Relaxed surfaces of LiZr14Hf5ScO39 (P1)

Miller indices refer to the conventional cell with roughly a = 7.3 Å, b = 7.5 Å, c = 14.4 Å, alpha = 100.6°, beta = 81.0°, gamma = 114.1°. A slab's termination, or an adsorbate's site, needn't be the most stable one. Unless it was free, the lattice is the bulk crystal's, which may come from another functional.

A (011) slab (10 Hf, 2 Li, 78 O, 2 Sc and 28 Zr atoms), relaxed in r2SCAN with the first 46 atoms held:
120
Lattice="7.316 0 0 1.9956 16.5983 0 0 0 26.6355" pbc="T T F"
Zr 2.376 12.579 11.249
O 5.954 8.46 11.435
Zr 7.836 9.701 11.53
O 2.432 10.455 11.568
O 4.364 12.189 11.626
Zr 6.286 12.919 11.605
O 8.159 14.139 11.696
O 3.442 5.798 11.764
Zr 4.427 10.042 11.907
O 4.482 1.878 12.143
O 5.365 14.818 12.155
Li 6.353 16.454 12.221
Zr 5.345 6.63 12.401
O 1.619 2.448 12.54
O 6.341 10.869 12.545
Zr 3.509 3.716 12.697
O 5.411 4.486 12.702
O 7.341 6.209 12.749
Zr 1.939 6.948 12.774
O 3.821 8.21 12.868
O 8.399 16.48 12.884
Zr 7.405 4.08 13.02
O 8.273 8.788 13.335
O 2.115 12.621 13.3
Hf 1.04 0.682 13.55
O 1.98 4.875 13.703
O 6.578 13.246 13.749
O 3.043 0.285 13.818
O 3.095 15.185 13.837
Zr 8.475 14.472 13.855
O 6.835 2.279 14.018
Sc 4.974 1.162 14.088
O 4.092 10.573 14.081
Hf 5.085 14.807 14.245
O 5.121 6.675 14.439
O 3.923 2.886 14.53
Zr 5.997 11.401 14.723
O 2.268 7.263 14.903
O 6.978 15.62 14.907
Zr 4.145 8.517 15
O 6.056 9.264 15.029
O 7.984 10.981 15.081
Zr 2.583 11.725 15.096
O 4.469 12.973 15.193
O 7.04 4.594 15.28
Zr 8.044 8.841 15.381
O 4.296 12.512 7.122
O 7.749 12.705 7.428
O 5.342 9.249 7.517
O 2.207 9.695 7.907
Hf 5.916 13.391 7.883
Zr 4.129 10.672 8.046
O 4.502 15.014 8.189
Sc 2.738 14.006 8.257
O 7.202 6.944 8.367
O 0.784 3.198 8.645
Hf 8.157 11.128 8.582
O 8.738 15.357 8.672
O 3.769 7.269 8.882
Zr 1.702 7.765 8.938
O 5.205 3.849 9.06
O 2.562 12.055 9.114
Zr 7.222 4.834 9.201
O 1.881 5.664 9.162
Zr 5.655 8.131 9.203
O 2.867 1.126 9.468
O 7.491 9.35 9.455
Zr 3.823 5.262 9.709
O 6.011 13.831 9.816
O 4.536 9.896 9.887
Zr 4.668 1.931 10.121
Hf 4.816 15.64 10.125
O 6.68 1.41 10.189
Hf 1.281 2.193 10.318
O 5.643 6.137 10.287
O 3.083 14.332 10.33
O 6.735 16.396 10.425
O 3.151 3.468 10.61
O 7.765 11.706 10.574
Hf 8.766 15.896 10.563
O 1.606 7.867 10.947
O 7.635 4.051 11.009
O 1.313 0.141 11.233
O 0.779 0.709 15.583
O 8.857 13.558 15.711
Zr 1.607 5.424 15.888
O 5.319 1.366 16.104
O 2.639 9.676 16.081
Hf 7.141 2.563 16.247
O 1.759 3.342 16.282
Hf 5.554 5.727 16.338
O 7.37 7.026 16.294
O 4.763 15.299 16.353
Hf 3.771 2.821 16.49
O 3.6 5.028 16.511
O 4.451 7.624 16.816
O 5.79 11.458 16.766
Zr 6.632 16.141 16.899
O 5.554 3.707 17.097
O 2.926 12.042 17.212
Zr 4.758 13.324 17.424
Zr 3.198 16.57 17.392
O 3.222 1.013 17.528
O 7.734 9.33 17.512
O 8.544 15.759 17.54
O 6.682 14.127 17.63
Zr 8.726 13.632 17.7
O 0.372 1.649 17.946
O 1.435 5.706 17.955
Zr 2.264 10.245 18.108
Li 3.063 5.152 18.346
O 3.225 14.472 18.272
O 5.874 6.361 18.433
Zr 7.759 7.409 18.353
Zr 6.199 10.78 18.572
O 4.237 9.909 18.665
O 8.192 11.671 18.742
Zr 4.5 7.87 18.756
O 2.286 8.262 18.997
O 5.271 12.38 19.142

A (011) slab (10 Hf, 2 Li, 78 O, 2 Sc and 28 Zr atoms), relaxed in r2SCAN with the first 47 atoms held:
120
Lattice="7.316 0 0 1.9956 16.5983 0 0 0 28.0829" pbc="T T F"
Hf 8.817 15.972 11.835
O 7.65 4.039 12.081
O 1.499 7.87 12.051
Zr 2.376 12.579 12.328
O 5.954 8.46 12.514
Zr 7.836 9.701 12.609
O 2.432 10.455 12.648
O 4.364 12.189 12.705
Zr 6.286 12.919 12.684
O 3.442 5.798 12.843
O 8.159 14.139 12.775
Zr 4.427 10.042 12.986
O 4.482 1.878 13.222
O 5.365 14.818 13.234
Li 6.353 16.454 13.3
Zr 5.345 6.63 13.48
O 1.619 2.448 13.619
O 6.341 10.869 13.624
Zr 3.509 3.716 13.776
O 5.411 4.486 13.781
O 7.341 6.209 13.828
Zr 1.939 6.948 13.853
O 3.821 8.21 13.947
O 8.399 16.48 13.963
Zr 7.405 4.08 14.099
O 8.273 8.788 14.414
O 2.115 12.621 14.38
Hf 1.04 0.682 14.629
O 1.98 4.875 14.783
O 6.578 13.246 14.828
O 3.043 0.285 14.897
Zr 8.475 14.472 14.934
O 3.095 15.185 14.916
O 6.835 2.279 15.098
Sc 4.974 1.162 15.167
O 4.092 10.573 15.16
Hf 5.085 14.807 15.324
O 5.121 6.675 15.518
O 3.923 2.886 15.609
Zr 5.997 11.401 15.802
O 2.268 7.263 15.982
O 6.978 15.62 15.986
Zr 4.145 8.517 16.079
O 6.056 9.264 16.108
O 7.984 10.981 16.16
Zr 2.583 11.725 16.175
O 4.469 12.973 16.272
Li 2.303 12.542 7.236
O 4.057 12.616 8.092
O 8.131 12.938 8.433
O 5.11 9.076 8.569
O 2.177 9.797 8.926
Hf 5.862 13.447 8.86
Zr 4.144 10.668 9.142
O 4.521 15.008 9.238
O 6.117 11.518 9.263
O 7.185 6.946 9.43
Sc 2.645 14.103 9.465
O 0.75 3.178 9.715
Hf 8.137 11.203 9.653
O 8.786 15.537 9.888
Zr 1.664 7.777 10.037
O 5.191 3.839 10.139
O 3.711 7.281 10.066
O 1.852 5.666 10.243
Zr 7.204 4.827 10.283
Zr 5.63 8.117 10.27
O 2.603 12.092 10.257
O 7.493 9.365 10.5
O 2.838 1.078 10.607
Zr 3.799 5.258 10.8
O 6.017 13.775 10.813
O 4.544 9.911 10.955
Zr 4.675 1.928 11.221
Hf 4.851 15.641 11.193
O 6.688 1.465 11.434
Hf 1.277 2.194 11.394
O 5.638 6.128 11.35
O 3.1 14.432 11.515
O 6.751 16.41 11.529
O 7.757 11.722 11.649
O 3.151 3.455 11.686
Zr 8.057 8.886 16.426
O 0.91 0.769 16.67
O 6.988 4.561 16.664
O 8.832 13.563 16.773
Zr 1.525 5.544 17.077
O 2.678 9.709 17.137
O 5.368 1.47 17.248
Hf 7.27 2.478 17.283
O 1.815 3.444 17.334
O 7.359 7.087 17.333
O 4.764 15.309 17.419
Hf 5.558 5.938 17.478
Hf 3.636 2.694 17.589
O 5.838 11.48 17.84
O 4.204 7.431 17.862
Zr 6.666 16.107 17.996
O 4.534 4.315 18.074
O 2.94 12.085 18.267
O 7.759 9.4 18.495
O 8.608 15.778 18.522
Zr 3.255 16.486 18.514
Zr 4.805 13.259 18.552
O 3.245 0.925 18.683
O 6.713 14.181 18.743
Zr 8.757 13.601 18.785
O 1.601 5.887 18.948
O 0.41 1.649 18.996
Zr 2.273 10.265 19.203
O 3.243 14.485 19.379
O 5.968 6.412 19.453
Zr 7.746 7.55 19.482
Zr 6.233 10.675 19.673
O 4.225 9.991 19.768
O 8.206 11.734 19.796
Zr 4.569 7.967 19.881
O 2.299 8.354 20.033
O 5.315 12.369 20.212
O 6.377 8.725 20.669

A (011) slab (10 Hf, 2 Li, 78 O, 2 Sc and 28 Zr atoms), relaxed in r2SCAN with the first 47 atoms held:
120
Lattice="7.316 0 0 1.9956 16.5983 0 0 0 28.0829" pbc="T T F"
Hf 8.817 15.972 11.835
O 7.65 4.039 12.081
O 1.499 7.87 12.051
Zr 2.376 12.579 12.328
O 5.954 8.46 12.514
Zr 7.836 9.701 12.609
O 2.432 10.455 12.648
O 4.364 12.189 12.705
Zr 6.286 12.919 12.684
O 3.442 5.798 12.843
O 8.159 14.139 12.775
Zr 4.427 10.042 12.986
O 4.482 1.878 13.222
O 5.365 14.818 13.234
Li 6.353 16.454 13.3
Zr 5.345 6.63 13.48
O 1.619 2.448 13.619
O 6.341 10.869 13.624
Zr 3.509 3.716 13.776
O 5.411 4.486 13.781
O 7.341 6.209 13.828
Zr 1.939 6.948 13.853
O 3.821 8.21 13.947
O 8.399 16.48 13.963
Zr 7.405 4.08 14.099
O 8.273 8.788 14.414
O 2.115 12.621 14.38
Hf 1.04 0.682 14.629
O 1.98 4.875 14.783
O 6.578 13.246 14.828
O 3.043 0.285 14.897
Zr 8.475 14.472 14.934
O 3.095 15.185 14.916
O 6.835 2.279 15.098
Sc 4.974 1.162 15.167
O 4.092 10.573 15.16
Hf 5.085 14.807 15.324
O 5.121 6.675 15.518
O 3.923 2.886 15.609
Zr 5.997 11.401 15.802
O 2.268 7.263 15.982
O 6.978 15.62 15.986
Zr 4.145 8.517 16.079
O 6.056 9.264 16.108
O 7.984 10.981 16.16
Zr 2.583 11.725 16.175
O 4.469 12.973 16.272
Li 2.309 12.537 7.241
O 4.059 12.613 8.086
O 8.145 12.935 8.43
O 5.11 9.074 8.569
O 2.179 9.798 8.924
Hf 5.856 13.448 8.858
Zr 4.147 10.668 9.143
O 4.516 15.006 9.238
O 6.122 11.516 9.255
O 7.185 6.945 9.429
Sc 2.639 14.101 9.463
O 0.75 3.177 9.714
Hf 8.139 11.203 9.653
O 8.782 15.535 9.889
Zr 1.665 7.776 10.037
O 5.19 3.837 10.136
O 3.712 7.282 10.069
O 1.852 5.665 10.242
Zr 7.204 4.827 10.283
Zr 5.632 8.116 10.271
O 2.606 12.092 10.261
O 7.494 9.364 10.499
O 2.837 1.076 10.606
Zr 3.799 5.256 10.8
O 6.016 13.774 10.813
O 4.548 9.913 10.956
Zr 4.674 1.928 11.221
Hf 4.849 15.64 11.193
O 6.688 1.464 11.435
Hf 1.278 2.194 11.394
O 5.638 6.127 11.352
O 3.099 14.434 11.517
O 6.75 16.41 11.529
O 3.148 3.454 11.684
O 7.757 11.722 11.65
Zr 8.057 8.885 16.419
O 0.916 0.768 16.673
O 6.986 4.562 16.673
O 8.833 13.559 16.776
Zr 1.526 5.539 17.065
O 2.674 9.708 17.136
O 5.374 1.478 17.26
Hf 7.272 2.474 17.279
O 1.814 3.447 17.335
O 7.362 7.087 17.339
O 4.767 15.301 17.425
Hf 5.56 5.94 17.47
Hf 3.636 2.697 17.585
O 5.858 11.496 17.846
O 4.235 7.462 17.874
Zr 6.666 16.115 17.993
O 4.511 4.338 18.063
O 2.948 12.084 18.271
O 7.764 9.393 18.503
Zr 4.806 13.27 18.544
O 8.612 15.775 18.515
Zr 3.257 16.491 18.518
O 3.246 0.929 18.683
Zr 8.758 13.609 18.783
O 6.713 14.183 18.756
O 1.629 5.903 18.94
O 0.412 1.649 18.998
Zr 2.284 10.259 19.189
O 3.246 14.482 19.384
O 5.977 6.413 19.459
Zr 7.762 7.539 19.478
O 4.257 9.96 19.685
Zr 6.254 10.705 19.677
O 8.215 11.728 19.802
Zr 4.563 7.949 19.899
O 2.311 8.361 20.059
O 5.313 12.361 20.22
O 6.367 8.734 20.643

A (100) slab (10 Hf, 2 Li, 78 O, 2 Sc and 28 Zr atoms), relaxed in r2SCAN with the first 46 atoms held:
120
Lattice="7.4626 0 0 -2.6515 14.1956 0 0 0 28.4976" pbc="T T F"
O 6.673 1.537 11.789
O 0.505 5.973 11.826
O 2.748 13.049 11.766
O 4.759 9.528 11.871
Zr 3.038 10.825 12.043
Zr -0.999 10.607 12.275
Zr 4.839 13.784 12.263
Zr 0.79 13.56 12.499
O 1.726 0.662 12.682
O 6.058 4.213 12.833
O -0.165 8.667 12.76
O 1.081 11.343 12.775
O 3.505 7.304 13.14
O 4.716 11.784 13.061
O 4.222 1.152 13.186
Hf 2.504 2.449 13.364
Zr 5.911 2.216 13.578
Hf 4.309 5.404 13.61
Hf 0.238 5.119 13.758
O 6.035 6.449 13.99
O 6.744 0.297 14.058
O 0.599 3.011 14.071
O 2.939 10.002 14.149
O 4.132 3.429 14.349
O -0.89 10.435 14.446
O 0.389 13.117 14.462
O 1.094 6.866 14.593
Zr -0.618 8.211 14.713
Zr 1.197 11.172 14.939
Hf 2.829 8.009 14.96
Zr 4.614 10.965 15.162
O 3.508 6.049 15.395
O 4.877 8.728 15.417
O 2.904 12.255 15.351
O 2.411 1.637 15.466
O 6.049 2.094 15.732
O 1.086 9.153 15.714
O -0.068 4.75 15.796
O -2.062 12.758 15.832
Li 1.524 5.63 15.987
Zr 3.684 14.054 16.02
Zr 0.697 2.805 16.278
Zr -0.352 13.828 16.25
Zr 4.087 2.624 16.483
O 2.38 3.921 16.667
O 0.462 11.884 16.73
O 3.908 6.915 7.369
O -1.55 9.481 7.575
O 2.144 9.811 7.806
O 3.417 12.473 7.787
Li 4.225 5.065 8.017
Zr 2.458 7.863 8.281
Zr 4.185 10.77 8.291
Hf 5.699 7.54 8.459
Zr 0.111 10.366 8.516
O -1.476 11.806 8.526
O 5.941 5.594 8.628
O 0.346 8.022 8.71
O 5.414 1.048 8.859
O 0.912 12.263 8.939
O 1.671 1.299 9.008
O 3.01 4.044 9.074
O 4.074 8.645 9.256
Zr 2.667 13.259 9.491
Zr -0.776 13.499 9.494
Zr 3.663 2.22 9.636
Zr 7.07 1.945 9.863
O 5.421 3.205 10.062
O 2.283 6.797 10.074
O 3.536 11.301 10.095
O 4.719 13.946 10.134
O 0.438 3.805 10.281
O 3.552 0.152 10.443
O -0.231 9.944 10.427
O 5.936 7.336 10.523
Sc 6.145 4.995 10.594
Hf 2.163 4.744 10.857
Zr 0.517 7.9 10.998
Zr 3.959 7.725 11.251
O 2.234 9.036 11.33
O 2.921 2.853 11.41
O -0.886 12.601 11.443
O 4.158 5.544 11.464
O 4.388 0.402 16.75
O -0.721 7.419 16.881
O 0.555 0.8 17.072
O 4.985 4.369 17.138
O 2.97 7.853 17.141
O 4.219 10.566 17.125
Sc 3.392 5.653 17.41
Hf -0.823 5.448 17.644
Zr 4.966 8.652 17.751
O 1.273 6.026 17.991
Zr 0.987 8.34 17.992
O -0.082 3.435 18.108
O 3.589 13.256 18.074
O -0.725 9.656 18.195
O 3.61 2.126 18.429
O -0.223 13.681 18.376
O 1.733 10.185 18.486
O 4.981 6.566 18.579
Zr 0.076 11.505 18.675
Zr 3.5 11.195 18.917
Zr 4.486 0.17 19.023
Zr -2.196 14.132 19.025
O 3.154 4.723 19.299
O 4.242 9.42 19.416
O -1.969 12.13 19.502
O 6.233 1.161 19.555
O 1.728 12.374 19.654
O 0.879 7.715 19.863
O 1.164 1.612 20.007
Hf -0.461 3.064 20.013
Hf 1.528 5.849 20.12
Zr 2.944 2.639 20.228
Hf 4.683 5.524 20.33
O 3.746 0.953 20.728
O 5.081 3.61 20.771
O 1.167 3.966 20.911
O 3.167 6.305 21.258

A (2-11) slab (15 Hf, 3 Li, 117 O, 3 Sc and 42 Zr atoms), relaxed in r2SCAN with the first 60 atoms held:
180
Lattice="13.6756 0 0 4.8333 14.188 0 0 0 24.5309" pbc="T T F"
O 12.565 1.466 11.13
O 8.016 4.234 11.134
O 3.533 7.054 11.147
O 10.268 2.772 11.241
O 5.765 5.603 11.211
O 14.957 8.439 11.212
O 12.728 9.91 11.157
O 10.442 11.288 11.208
O 8.212 12.773 11.153
O 5.921 14.145 11.219
O 6.81 1.576 11.34
O 11.513 7.224 11.31
O 6.972 10.074 11.311
O 16.121 12.927 11.313
Zr 3.089 0.831 11.439
Hf 12.192 3.58 11.385
O 2.208 4.361 11.352
Zr 7.799 6.436 11.419
Zr 3.279 9.291 11.425
Zr 12.439 12.128 11.427
Zr 10.413 0.674 11.622
Hf 15.166 6.337 11.632
Zr 10.636 9.181 11.619
Zr 6.115 12.036 11.616
Hf 5.983 3.502 11.674
O 4.247 2.466 11.894
O 8.904 8.113 11.924
O 4.372 10.979 11.912
O 13.534 13.809 11.932
O 13.423 5.198 11.973
O 1.746 2.007 12.641
O 10.91 4.782 12.614
O 6.447 7.624 12.605
O 15.611 10.459 12.631
O 11.088 13.304 12.633
Li 14.421 3.768 12.756
Zr 13.714 0.902 12.942
Zr 4.707 6.554 12.932
Zr 13.874 9.388 12.929
Zr 9.356 12.246 12.923
Hf 9.173 3.744 12.955
Hf 7.346 0.797 13.135
Zr 12.047 6.432 13.131
Zr 7.544 9.291 13.122
Zr 16.698 12.152 13.123
O 3.665 0.021 13.235
O 12.899 2.866 13.221
Sc 3.066 3.599 13.155
O 3.875 8.512 13.231
O 13.024 11.35 13.234
O 9.289 1.668 13.35
O 8.327 5.66 13.256
O 14.063 7.266 13.316
O 9.546 10.137 13.338
O 5.022 12.984 13.348
O 11.575 0.203 13.383
O 5.011 4.44 13.368
O 2.644 5.839 13.394
O 11.779 8.657 13.401
O 7.256 11.516 13.392
Li 7.846 3.792 7.305
O 16.859 11.489 7.362
O 11.168 2.522 7.539
O 7.71 0.266 7.643
O 5.382 1.859 7.57
O 14.429 4.594 7.582
O 6.434 5.278 7.639
O 12.275 5.953 7.589
O 10.017 7.526 7.577
O 14.701 13.163 7.565
O 3.1 3.075 7.677
O 7.844 8.745 7.665
O 5.445 10.277 7.675
O 13.286 10.469 7.729
O 8.746 13.335 7.742
O 9.117 4.917 7.754
O 4.201 7.6 7.79
Zr 9.697 0.996 7.872
O 15.266 8.468 7.927
Zr 9.739 9.592 7.945
O 10.768 11.409 7.932
Zr 4.993 12.323 7.945
O 1.36 0.257 8.021
Hf 5.018 3.848 7.994
Hf 12.44 3.988 8.013
Zr 14.234 6.727 7.951
Zr 3.298 0.994 8.105
Hf 8.119 6.654 8.056
Zr 3.516 9.541 8.075
Zr 12.718 12.36 8.085
O 8.364 2.436 8.691
O 17.476 13.885 8.787
O 3.809 5.054 9.071
O 12.998 7.848 9.07
O 8.536 10.698 9.105
Zr 6.589 1.235 9.173
Hf 2.008 4.01 9.239
Zr 11.174 6.875 9.199
Zr 6.694 9.737 9.211
Zr 15.959 12.503 9.189
Zr 14.005 9.66 9.379
Zr 9.503 12.522 9.381
O 13.55 3.123 9.523
Zr 4.81 6.848 9.48
O 10.188 0.429 9.63
Hf 13.948 1.004 9.592
O 5.837 3.22 9.631
Sc 9.348 4.023 9.575
O 14.947 5.995 9.618
O 6.836 7.426 9.584
O 10.547 8.898 9.59
O 6.125 11.82 9.58
O 11.416 4.668 9.661
O 15.999 10.326 9.67
O 11.515 13.267 9.668
O 4.463 0.563 9.79
O 2.196 1.944 9.787
O 9.148 6.261 9.828
O 13.791 11.873 9.793
O 4.657 9.015 9.857
O 6.028 1.095 14.743
O 1.498 3.87 14.671
O 10.686 6.691 14.749
O 15.355 12.404 14.748
O 6.197 9.537 14.76
O 3.788 2.499 14.859
O 9.385 4.039 14.932
O 12.988 5.38 14.854
O 4.956 6.863 14.93
O 8.484 8.18 14.885
O 3.969 11.048 14.885
O 13.123 13.917 14.901
O 13.835 1.204 14.961
O 13.996 9.704 14.954
O 9.453 12.548 14.953
Zr 10.296 0.493 15.147
Hf 5.72 3.245 15.094
Zr 14.988 6.111 15.142
Zr 10.478 8.94 15.144
Zr 5.967 11.776 15.149
Zr 3.913 0.383 15.342
Zr 4.134 8.913 15.343
Zr 13.28 11.752 15.336
Hf 13.129 3.238 15.389
Hf 8.682 6.001 15.358
O 11.406 2.157 15.508
O 16.037 7.872 15.499
O 11.477 10.745 15.476
O 6.964 13.563 15.508
O 6.946 4.825 15.747
Hf 2.591 3.416 16.365
Zr 7.118 0.586 16.491
O 4.469 4.443 16.497
Zr 11.824 6.245 16.471
Zr 7.314 9.075 16.469
Zr 16.435 11.954 16.477
Hf 0.864 0.528 16.597
Sc 10.278 3.401 16.584
Zr 5.596 6.206 16.616
O 13.732 7.252 16.603
Zr 14.767 9.051 16.607
O 9.194 10.073 16.621
Zr 10.231 11.89 16.606
O 4.647 12.947 16.626
O 8.876 1.782 16.656
O 1.908 5.222 16.802
O 11.197 8.131 16.79
O 6.642 10.945 16.805
O 15.701 13.8 16.816
O 2.687 1.408 16.917
O 6.258 2.379 16.874
O 12.149 4.188 16.928
O 7.502 6.977 16.892
O 16.663 9.866 16.912
O 12.129 12.706 16.923
Li 7.652 3.437 17.028
O 9.87 5.437 16.963
O 5.302 8.254 16.982
O 14.456 11.119 16.962
O 9.917 13.952 16.955

A (010) slab (10 Hf, 2 Li, 78 O, 2 Sc and 28 Zr atoms), relaxed in r2SCAN with the first 55 atoms held:
120
Lattice="7.316 0 0 -2.27 14.2615 0 0 0 29.898" pbc="T T F"
O 1.791 3.089 11.893
Zr 3.778 2.559 12.042
O 3.187 0.491 12.175
O 2.312 7.247 12.343
Li 2.087 10.799 12.252
Zr 1.731 5.165 12.482
O 3.719 4.636 12.638
O 0.334 0.856 12.839
Zr 4.21 8.324 12.939
O 4.134 10.553 12.868
O 5.687 3.05 12.961
Zr 5.634 5.31 12.955
O 2.212 12.679 13.003
O -1.17 8.982 13.212
Hf 0.819 8.472 13.431
O 0.204 6.41 13.551
O -0.651 13.038 13.597
Hf -1.23 11.013 13.802
O 0.773 10.542 13.885
O 4.666 6.767 14.226
O 3.442 2.152 14.251
Zr 1.239 14.132 14.256
O 1.499 4.367 14.37
O 2.712 8.945 14.366
Sc 2.704 11.233 14.488
O 5.411 0.572 14.574
Zr 0.089 0.072 14.7
O 4.565 12.282 14.879
O 5.954 4.718 15.033
Zr 5.345 2.653 15.171
O 0.025 2.127 15.318
O 1.98 0.52 15.647
Zr 1.939 2.792 15.641
Zr 0.52 5.813 15.625
O 0.458 8.08 15.585
O 1.653 12.628 15.593
O -1.503 10.251 15.689
O 2.432 6.486 15.966
Zr 4.427 5.971 16.108
O 3.821 3.907 16.241
Zr 2.376 8.556 16.538
O 3.016 10.639 16.509
O 4.364 8.047 16.724
O 0.957 4.244 16.902
Hf 4.81 11.724 16.88
O -0.975 6.467 17.027
Zr -1.03 8.723 17.002
O 4.77 13.883 16.973
O 5.121 1.865 17.051
O -0.56 12.344 17.338
Hf 1.501 11.856 17.468
O 0.843 9.799 17.581
O 2.268 2.213 17.714
Zr 1.673 0.156 17.89
O 1.408 13.898 18.042
O 4.479 3.718 7.611
O 6.707 1.36 7.754
O 3.094 1.359 8.347
O 1.589 4.074 8.309
Zr 1.116 1.967 8.525
Zr 4.952 2.113 8.628
Zr 3.598 4.933 8.896
O 3.582 7.154 8.924
O 1.523 9.427 8.951
O 5.586 5.693 9.101
Zr 0.183 5.071 9.508
O -0.445 3.097 9.612
O 0.118 7.224 9.721
O -1.339 9.933 9.692
Zr 5.4 7.675 9.817
Zr 2.046 7.894 10.146
Hf 0.578 10.69 10.083
O 4.058 3.457 10.178
O 0.962 1.012 10.299
O 2.041 5.623 10.345
O 0.523 12.832 10.333
O 2.579 11.436 10.561
O 5.27 1.239 10.823
O 3.903 8.902 10.881
Hf 4.594 10.922 10.86
O 4.502 13.005 10.945
Zr 2.396 13.472 11.164
O 1.074 9.363 11.521
Zr -0.141 2.384 11.56
O -0.176 4.702 11.571
O 5.238 6.881 11.647
Hf -0.946 13.646 11.552
O 4.124 5.576 18.221
Hf 5.586 0.35 18.339
O 5.317 10.205 18.268
Zr 4.111 3.324 18.374
O 2.107 7.709 18.387
Zr 0.763 3.506 18.781
O 6.008 3.984 18.908
O 0.185 1.47 19.033
O -0.72 8.144 19.021
Li -0.893 11.665 19.038
Zr 5.959 6.126 19.123
O 0.562 5.52 19.505
O 1.149 11.405 19.544
O 4.502 1.707 19.592
O 2.594 4.06 19.617
Zr 2.562 6.29 19.733
Zr 1.168 9.127 19.807
O -0.783 13.513 19.773
Hf 5.134 9.349 20.128
O 3.098 9.801 20.239
O 3.66 13.847 20.2
O 4.571 7.16 20.287
Hf 3.044 11.914 20.369
O 5.011 11.37 20.631
O 1.692 7.564 20.931
O -0.383 9.815 21.015
Zr 0.549 0.544 21.288
Sc -0.289 12.099 21.317
Zr 4.358 0.707 21.377
O 2.408 1.321 21.587
O 1.716 12.887 21.65
O 6.082 1.317 22.11
O -1.336 13.281 22.397
